Relaxed surfaces of NdCuO3 (R-3c)

Miller indices refer to the conventional cell with roughly a = 5.5 Å, c = 12.9 Å. A slab's termination, or an adsorbate's site, needn't be the most stable one. Unless it was free, the lattice is the bulk crystal's, which may come from another functional.

A (10-14) slab (8 Cu, 8 Nd and 24 O atoms), relaxed in r2SCAN:
40
Lattice="5.4769 0 0 0 7.6467 0 0 0 25.834" pbc="T T F"
O 3.748 3.366 7.935
O 1.729 7.189 7.935
Cu 5.348 3.428 8.852
Cu 0.129 7.251 8.853
O 0.251 1.514 8.981
Nd 2.682 1.558 8.965
O 5.225 5.338 8.981
Nd 2.794 5.382 8.965
O 1.484 3.589 9.875
O 3.993 7.413 9.875
O 4.247 3.173 10.558
O 1.23 6.997 10.558
Nd 0.023 1.403 11.521
O 2.444 1.416 11.532
O 3.032 5.24 11.532
Nd 5.454 5.226 11.52
Cu 2.709 3.323 11.602
Cu 2.768 7.147 11.602
O 1.106 3.461 12.627
O 4.371 7.284 12.627
O 3.844 3.091 13.207
O 1.633 6.914 13.207
Cu 5.447 3.229 14.232
Cu 0.03 7.052 14.232
O 0.294 1.312 14.302
Nd 2.716 1.326 14.314
Nd 2.761 5.149 14.314
O 5.183 5.136 14.302
O 1.508 3.379 15.276
O 3.969 7.202 15.276
O 4.223 2.963 15.959
O 1.255 6.786 15.959
Nd 0.056 1.17 16.869
O 2.487 1.214 16.853
O 2.99 5.038 16.853
Nd 5.421 4.994 16.869
Cu 2.609 3.124 16.982
Cu 2.868 6.947 16.982
O 1.01 3.186 17.899
O 4.467 7.009 17.899

A (11-20) slab (8 Cu, 8 Nd and 24 O atoms), relaxed in r2SCAN:
40
Lattice="5.3362 0 0 -0.2852 7.6413 0 0 0 26.1135" pbc="T T F"
O 0.959 0.07 7.916
O 4.235 3.752 7.916
O 2.449 5.73 8.448
Nd -0.212 5.73 8.832
Nd 5.264 1.91 8.946
Cu 2.649 3.866 8.854
Cu 2.259 7.595 8.853
O 2.599 1.91 9.128
O 1.095 4.007 9.903
O 3.813 7.451 9.902
O 3.713 3.989 10.642
O 1.195 7.474 10.642
O 5.263 1.91 11.317
Nd 2.597 1.91 11.566
Cu 5.312 0.002 11.689
Cu -0.119 3.818 11.689
Nd 2.454 5.731 11.686
O -0.213 5.731 12.005
O 3.765 0.189 12.724
O 1.427 3.629 12.724
O 1.098 0.191 13.389
O 4.096 3.631 13.39
O 2.453 5.731 14.108
Cu 2.644 0.003 14.424
Cu 2.549 3.818 14.425
Nd -0.214 5.731 14.427
Nd -0.071 1.911 14.548
O 2.599 1.911 14.797
O 1.045 3.988 15.471
O 3.864 7.474 15.471
O 3.763 4.011 16.212
O 1.146 7.455 16.211
O 5.263 1.911 16.985
Nd 2.598 1.911 17.167
Cu -0.018 3.867 17.26
Nd 2.453 5.732 17.282
Cu 4.927 7.596 17.26
O -0.209 5.732 17.666
O 3.627 0.069 18.197
O 1.567 3.751 18.198

A (11-20) slab (8 Cu, 8 Nd and 24 O atoms), relaxed in r2SCAN:
40
Lattice="5.3362 0 0 -0.2852 7.6413 0 0 0 26.1135" pbc="T T F"
O 0.955 0.066 7.935
O 4.238 3.755 7.935
O 2.451 5.73 8.528
Cu 2.651 3.858 8.877
Nd -0.213 5.73 8.864
Cu 2.257 7.603 8.877
Nd 5.264 1.91 8.966
O 2.598 1.91 9.139
O 1.086 3.991 9.933
O 3.822 7.468 9.933
O 3.712 3.98 10.647
O 1.196 7.483 10.647
O 5.263 1.91 11.347
Nd 2.597 1.91 11.577
Cu 5.309 0.003 11.697
Cu -0.116 3.818 11.697
Nd 2.454 5.731 11.684
O -0.213 5.731 11.995
O 3.754 0.183 12.735
O 1.439 3.636 12.735
O 1.086 0.185 13.378
O 4.108 3.638 13.379
O 2.453 5.731 14.118
Cu 2.641 0.003 14.416
Cu 2.553 3.818 14.416
Nd -0.214 5.731 14.429
Nd -0.071 1.911 14.536
O 2.598 1.911 14.767
O 1.044 3.979 15.466
O 3.864 7.482 15.466
O 3.755 3.994 16.181
O 1.154 7.471 16.18
O 5.263 1.911 16.975
Nd 2.597 1.911 17.147
Cu -0.017 3.859 17.237
Nd 2.453 5.732 17.249
Cu 4.926 7.604 17.236
O -0.211 5.732 17.585
O 3.624 0.066 18.178
O 1.57 3.755 18.178

A (10-17) slab (12 Cu, 12 Nd and 36 O atoms, net moment 2.8 μB), relaxed in r2SCAN with the first 23 atoms held:
60
Lattice="5.4769 0 0 -2.7385 11.8728 0 0 0 26.4557" pbc="T T F"
O 1.549 6.117 11.194
Cu 0 2.334 11.511
O 1.189 10.424 11.827
O -0.36 4.197 11.94
Nd 2.738 4.197 11.94
O -1.549 9.843 12.053
Cu 0 6.06 12.369
O 1.549 2.277 12.686
O 0.36 7.923 12.799
Nd 2.738 7.923 12.799
O 4.288 1.695 12.912
Cu 0 9.786 13.228
O 3.927 6.003 13.544
O -0.36 11.648 13.657
Nd 2.738 11.648 13.657
O 1.189 5.421 13.77
Cu 2.738 1.639 14.086
O 1.549 9.729 14.403
Nd 0 3.501 14.516
O 3.099 3.501 14.516
O -1.189 9.147 14.629
Cu 2.738 5.364 14.945
O 1.189 1.582 15.261
O 2.229 1.533 7.888
O 4.371 3.35 7.892
Cu -0.181 11.701 8.428
Nd -0.124 1.455 8.627
Cu 2.722 3.182 8.728
O 0.921 6.949 8.778
O 1.463 11.34 9.216
O 2.985 4.881 9.43
Nd -0.115 4.988 9.428
O -1.086 10.481 9.428
Cu 2.552 6.774 9.72
O 1.189 3.023 9.884
Nd 0.062 8.627 10.294
O 2.42 8.584 10.316
O 3.931 2.352 10.397
Cu 2.762 10.478 10.535
O -1.242 6.695 10.851
O 0.406 0.486 11.02
Nd 2.766 0.478 11.244
O 2.399 7.18 15.384
Nd -0.001 7.282 15.526
O 3.952 0.977 15.623
Cu 2.718 9.128 15.832
O 4.211 5.322 16.042
O -2.422 11.048 16.121
Nd -0.06 10.844 16.267
O 1.513 4.64 16.471
Cu 0.173 0.951 16.715
O 1.22 8.941 16.904
Nd 2.835 2.758 17.045
O -0.295 2.827 17.054
O -1.546 8.492 17.085
Cu -0.05 4.63 17.569
O 1.788 0.763 17.674
Nd 2.75 6.526 17.75
O 0.34 6.387 17.89
O 3.804 4.567 18.481

A (12-32) slab (12 Cu, 12 Nd and 36 O atoms, net moment 4 μB), relaxed in r2SCAN:
60
Lattice="7.6467 0 0 -3.5248 8.4545 0 0 0 25.8833" pbc="T T F"
O 5.974 3.794 7.713
Nd -1.66 6.174 8.136
O 4.242 1.703 8.231
O 0.072 7.596 8.603
O -3.167 7.932 8.646
Cu -0.089 3.441 8.652
Cu 4.48 3.37 8.79
O 1.671 3.19 8.887
Nd 5.822 0.382 9.252
Nd 2.261 0.998 9.445
O 4.455 5.117 9.411
O -0.145 5.05 9.722
O -0.628 2.335 10.118
O 2.167 6.622 10.127
Cu 0.251 6.845 10.382
Cu 4.072 6.806 10.387
O 3.871 2.945 10.539
O -1.668 6.954 10.647
O 4.134 0.202 11.005
Nd 1.999 4.349 11.012
Nd 5.8 4.26 11.309
O 3.795 8.392 11.438
O 1.87 1.565 11.7
Cu -0.042 1.77 11.984
O 3.758 5.767 12.025
Cu 3.797 1.791 12.104
O 0.365 6.263 12.212
O 5.714 1.934 12.392
O 0.304 3.608 12.565
Nd -1.723 7.732 12.926
Nd 2.121 7.68 12.957
O 3.619 3.35 13.318
O -1.791 5.024 13.492
O 3.558 0.695 13.671
Cu 0.126 5.167 13.779
O 0.165 1.191 13.858
Cu 3.965 5.188 13.899
O 2.053 5.393 14.183
O 4.249 7.02 14.446
Nd 5.77 2.697 14.574
Nd 1.924 2.608 14.871
O -0.211 6.756 14.879
O 5.591 0.003 15.236
O 0.052 4.013 15.344
Cu 3.672 0.113 15.502
Cu 7.498 0.152 15.497
O 1.756 0.336 15.756
O 4.551 4.623 15.765
O 4.068 1.908 16.161
Nd 1.662 5.959 16.438
O -0.532 1.841 16.472
Nd -1.899 6.576 16.631
O 2.252 3.767 16.996
Cu -0.557 3.587 17.094
Cu 4.012 3.517 17.231
O 3.565 7.48 17.237
O 0.326 7.816 17.28
Nd 5.583 0.783 17.747
O -0.319 5.255 17.653
O 5.595 3.164 18.17
